Relaxed structures from a DFT study of the aqueous cleavage of the Si-Si bond of Si(SiH3)2(OH)-SiH3 (a cluster model of silicon) by HF2⁻; 6 further explicit waters

They can include metastable forms and fragments. Learned potentials proposed many of the starting structures.

The reactants' complex (2 F, 23 H, 7 O and 4 Si atoms, charge -1, singlet), relaxed in B3LYP-D4 in a continuum of water:
36
pbc="F F F"
O 0.507 0.44 0.549
Si 1.863 0.989 1.362
Si 3.68 1.178 -0.124
Si 2.429 -0.472 3.119
Si 1.303 3.099 2.225
F -1.825 -1.861 -4.025
F 0.099 -0.962 -3.147
O -3.553 -1.576 -1.919
O -3.055 0.983 -0.997
O -0.458 1.4 -1.931
O -2.101 -0.023 1.461
O -2.129 -2.521 0.173
O 0.44 -1.877 -0.642
H 0.536 -0.474 0.113
H 4.884 1.665 0.601
H 3.999 -0.141 -0.733
H 3.37 2.134 -1.221
H 2.75 -1.829 2.599
H 3.62 0.047 3.844
H 1.305 -0.598 4.085
H 0.142 2.997 3.149
H 0.952 4.042 1.129
H 2.462 3.652 2.975
H -0.919 -1.443 -3.628
H -2.983 -1.695 -2.709
H -3.429 -0.63 -1.659
H -2.814 0.702 -0.085
H -2.18 1.185 -1.407
H -0.249 0.582 -2.439
H -0.077 1.221 -1.046
H -1.173 0.226 1.262
H -2.158 -0.955 1.156
H -2.423 -3.396 0.467
H -2.7 -2.279 -0.606
H 0.334 -1.605 -1.584
H -0.448 -2.208 -0.368

The products' complex (2 F, 23 H, 7 O and 4 Si atoms, charge -1, singlet), relaxed in B3LYP-D4 in a continuum of water:
36
pbc="F F F"
O 1.422 1.935 0.373
Si 1.548 1.008 -1.026
Si 2.716 -1.041 -0.946
Si 0.457 1.786 -2.964
Si -1.335 -2.069 -2.539
F -0.012 0.108 -0.615
F 3.046 1.801 -1.449
O -0.84 2.146 1.929
O -2.539 0.863 0.108
O 0.312 0.147 3.506
O 2.816 0.997 2.54
O -0.424 -1.614 1.508
O -3.242 -1.507 1.47
H 2.407 1.405 1.738
H 4.029 -0.893 -0.253
H 2 -2.167 -0.286
H 3.033 -1.496 -2.333
H 1.099 2.996 -3.555
H 0.464 0.745 -4.033
H -0.974 2.128 -2.718
H -1.895 -0.73 -2.831
H -1.667 -2.474 -1.154
H -1.939 -3.052 -3.478
H 0.552 1.955 0.846
H -0.539 1.456 2.567
H -1.542 1.715 1.391
H -1.69 0.592 -0.298
H -2.862 0.053 0.555
H 0.133 -2.068 -2.736
H 0.076 -0.548 2.844
H 1.228 0.413 3.264
H 3.22 1.734 3.021
H -0.224 -1.05 0.733
H -1.404 -1.643 1.535
H -3.703 -2.203 0.975
H -3.725 -1.429 2.308

An intermediate (2 F, 23 H, 7 O and 4 Si atoms, charge -1, singlet), relaxed in B3LYP-D4 in a continuum of water:
36
pbc="F F F"
O 0.902 -1.057 -0.069
Si 1.881 0.341 -0.35
Si 2.537 1.647 1.496
Si 2.077 1.198 -2.539
Si 4.003 -0.885 -0.417
F 0.23 1.243 -0.321
F -4.761 -1.144 0.725
O -2.047 1.085 -1.838
O -3.76 1.402 0.336
O -0.799 -1.29 2.084
O -1.371 -1.592 -1.624
O -2.742 -2.38 0.53
O -1.42 1.429 1.838
H 1.398 -1.889 -0.06
H 2.179 0.921 2.751
H 4.014 1.844 1.526
H 1.91 2.997 1.585
H 1.07 0.522 -3.409
H 1.812 2.662 -2.628
H 3.412 0.959 -3.159
H 5.116 0.062 -0.747
H 4.095 -1.964 -1.457
H 4.436 -1.561 0.852
H -2.731 1.212 -1.138
H -1.202 1.241 -1.366
H -2.295 -2.131 -0.332
H -2.986 1.421 0.948
H -4.177 0.529 0.489
H -0.355 -1.739 2.819
H -0.123 -1.21 1.366
H -1.71 -0.682 -1.804
H -0.531 -1.425 -1.14
H -3.859 -1.699 0.64
H -2.1 -2.062 1.216
H -1.287 0.502 2.13
H -0.817 1.489 1.067

An intermediate (2 F, 23 H, 7 O and 4 Si atoms, charge -1, singlet), relaxed in B3LYP-D4 in a continuum of water:
36
pbc="F F F"
O 0.221 0.64 -0.81
Si -0.416 2.167 -0.828
Si -2.77 2.136 -0.663
Si 0.737 3.654 0.598
Si -1.063 0.872 2.855
F -0.108 2.688 -2.361
F -0.934 -3.273 -2.328
O -1.47 -1.553 -0.769
O 1.782 -3.018 -1.91
O 1.871 -0.4 -2.816
O 1.808 -2.809 0.777
O 1.708 -0.101 1.177
O -0.793 -2.369 1.693
H 0.838 0.357 -0.048
H -3.37 2.19 -2.026
H -3.261 0.914 0.016
H -3.226 3.335 0.087
H 1.453 2.936 1.68
H -0.226 4.615 1.195
H 1.735 4.428 -0.193
H -0.774 1.894 3.949
H -1.199 1.882 1.708
H -2.557 0.723 3.122
H -1.172 -2.509 -1.643
H -1.282 -1.884 0.157
H -0.873 -0.775 -0.876
H 0.849 -3.23 -2.121
H 1.892 -2.094 -2.241
H 1.286 0.039 -2.16
H 2.728 0.043 -2.72
H 2.501 -3.376 1.146
H 1.836 -2.934 -0.212
H 1.005 -0.012 1.869
H 1.829 -1.076 1.071
H 0.137 -2.607 1.473
H -0.724 -1.492 2.148
